Relaxed surfaces of AlAsSCs2 (Pbam)

Miller indices refer to the conventional cell with roughly a = 7.5 Å, b = 13.8 Å, c = 6.2 Å. A slab's termination, or an adsorbate's site, needn't be the most stable one. Unless it was free, the lattice is the bulk crystal's, which may come from another functional.

A (010) slab (4 Al, 4 As, 8 Cs and 4 S atoms), relaxed in r2SCAN+rVV10:
20
Lattice="6.1442 0 0 0 7.4995 0 0 0 28.1824" pbc="T T F"
Cs 3.072 5.949 8.105
Cs 0 1.149 8.611
As 0 4.777 8.983
S 3.072 2.301 9.71
Al 1.49 3.757 10.632
Al 4.654 3.757 10.632
S 3.072 5.245 11.501
As 0 2.774 12.277
Cs 0 6.594 12.29
Cs 3.072 1.195 13.114
Cs 3.072 4.945 15.069
Cs 0 2.844 15.892
As 0 6.523 15.905
S 3.072 1.495 16.682
Al 1.49 0.007 17.551
Al 4.654 0.007 17.551
S 3.072 6.051 18.472
As 0 1.027 19.199
Cs 0 4.899 19.572
Cs 3.072 2.2 20.077

A (120) slab (12 Al, 12 As, 24 Cs and 12 S atoms), relaxed in r2SCAN+rVV10 with the first 40 atoms held:
60
Lattice="6.1442 0 0 0 20.2951 0 0 0 35.6801" pbc="T T F"
Cs 3.072 1.667 13.242
As 0 16.203 13.61
As 0 11.075 13.67
Cs 3.072 12.804 14.144
Al 1.491 9.251 14.265
Al 4.653 9.251 14.265
Cs 3.072 5.698 14.386
As 0 2.299 14.92
As 0 7.428 14.86
Cs 3.072 16.835 15.288
S 3.072 9.795 15.89
Cs 0 18.974 16.129
Cs 0 13.839 16.196
S 3.072 0.207 16.399
Al 1.491 1.875 16.791
Al 4.653 1.875 16.791
S 3.072 3.543 17.183
Cs 0 10.205 17.386
Cs 0 5.07 17.453
S 3.072 14.249 17.693
Cs 3.072 7.21 18.294
As 0 1.45 18.662
As 0 16.617 18.722
Cs 3.072 18.347 19.196
Al 1.491 14.794 19.317
Al 4.653 14.794 19.317
Cs 3.072 11.241 19.439
As 0 12.97 19.913
As 0 7.842 19.972
Cs 3.072 2.082 20.34
S 3.072 15.338 20.942
Cs 0 4.222 21.181
Cs 0 19.382 21.248
S 3.072 5.749 21.451
Al 1.491 7.417 21.843
Al 4.653 7.417 21.843
S 3.072 9.085 22.235
Cs 0 15.748 22.438
Cs 0 10.613 22.505
S 3.072 19.792 22.745
Cs 3.072 17.121 8.431
As 0 17.051 9.848
Cs 0 13.376 10.892
Cs 0 8.312 11.196
S 3.072 14.992 11.288
Al 1.488 16.626 11.728
Al 4.657 16.626 11.728
S 3.072 18.349 12.073
Cs 0 19.854 12.08
S 3.072 8.721 12.621
As 0 7.003 23.753
As 0 1.912 23.874
Al 1.492 0.068 24.378
Al 4.653 0.068 24.378
Cs 3.072 3.711 24.405
Cs 3.072 17.065 24.923
As 0 18.518 24.983
Cs 3.072 7.731 25.262
S 3.072 0.524 26.032
Cs 0 0.742 27.543

A (010) slab (8 Al, 8 As, 16 Cs and 8 S atoms), relaxed in r2SCAN+rVV10 with the first 22 atoms held:
40
Lattice="6.1442 0 0 0 7.4995 0 0 0 41.8542" pbc="T T F"
Cs 3.072 1.206 13.156
Cs 3.072 4.955 15.026
Cs 0 2.808 15.846
As 0 6.553 15.841
S 3.072 1.497 16.675
Al 1.491 0 17.509
Al 4.653 0 17.509
S 3.072 6.003 18.343
As 0 0.947 19.178
Cs 0 4.692 19.173
Cs 3.072 2.544 19.992
Cs 3.072 6.294 21.862
Cs 0 0.942 22.681
As 0 4.696 22.677
S 3.072 2.253 23.511
Al 1.491 3.75 24.345
Al 4.653 3.75 24.345
S 3.072 5.246 25.179
As 0 2.803 26.014
Cs 0 6.557 26.009
Cs 3.072 1.206 26.828
Cs 3.072 4.955 28.698
Cs 3.072 5.933 8.082
Cs 0 1.132 8.585
As 0 4.745 8.953
S 3.072 2.269 9.713
Al 1.491 3.739 10.613
Al 4.653 3.739 10.613
S 3.072 5.236 11.465
Cs 0 6.606 12.224
As 0 2.778 12.269
Cs 0 2.856 29.631
As 0 6.528 29.585
S 3.072 1.486 30.389
Al 1.491 7.488 31.241
Al 4.653 7.488 31.241
S 3.072 6.019 32.141
As 0 0.996 32.901
Cs 0 4.882 33.269
Cs 3.072 2.184 33.772

A (110) slab (12 Al, 12 As, 24 Cs and 12 S atoms), relaxed in r2SCAN+rVV10 with the first 24 atoms held:
60
Lattice="6.1442 0 0 0 15.5937 0 0 0 36.3801" pbc="T T F"
Cs 3.072 11.774 14.765
Cs 0 3.132 14.928
Cs 0 14.902 14.876
Cs 3.072 6.26 15.04
S 3.072 3.035 16.477
Cs 0 8.011 16.529
As 0 11.828 16.558
Cs 3.072 15.216 17.154
S 3.072 9.369 17.279
As 0 1.105 18.163
Al 1.491 3.023 18.19
Al 4.653 3.023 18.19
As 0 4.941 18.218
Al 1.491 10.82 18.19
Al 4.653 10.82 18.19
S 3.072 12.271 19.101
Cs 3.072 6.424 19.226
As 0 9.813 19.822
S 3.072 3.012 19.903
Cs 0 13.629 19.852
Cs 3.072 15.381 21.34
Cs 0 2.915 21.452
Cs 0 6.738 21.504
Cs 3.072 9.867 21.615
Cs 3.072 8.15 8.165
Cs 0 15.108 8.388
Cs 0 4.351 9.698
As 0 8.246 9.801
S 3.072 15.072 9.869
Cs 3.072 11.585 10.401
S 3.072 5.793 10.494
Al 1.48 7.212 11.459
Al 4.664 7.212 11.459
As 0 13.101 11.499
As 0 1.341 11.589
Al 1.499 15.022 11.596
Al 4.645 15.022 11.596
Cs 3.072 2.886 12.444
S 3.072 8.644 12.417
As 0 6.16 13.082
Cs 0 10.03 13.181
S 3.072 15.033 13.331
S 3.072 6.608 23.049
Cs 0 11.61 23.199
As 0 15.48 23.298
Cs 3.072 3.161 23.936
S 3.072 12.996 23.963
As 0 4.705 24.791
Al 1.499 6.619 24.784
Al 4.645 6.619 24.784
As 0 8.54 24.882
Al 1.48 14.428 24.921
Al 4.664 14.428 24.921
S 3.072 0.254 25.887
Cs 3.072 10.055 25.98
S 3.072 6.569 26.511
As 0 13.395 26.579
Cs 0 1.695 26.682
Cs 0 6.532 27.992
Cs 3.072 13.49 28.216
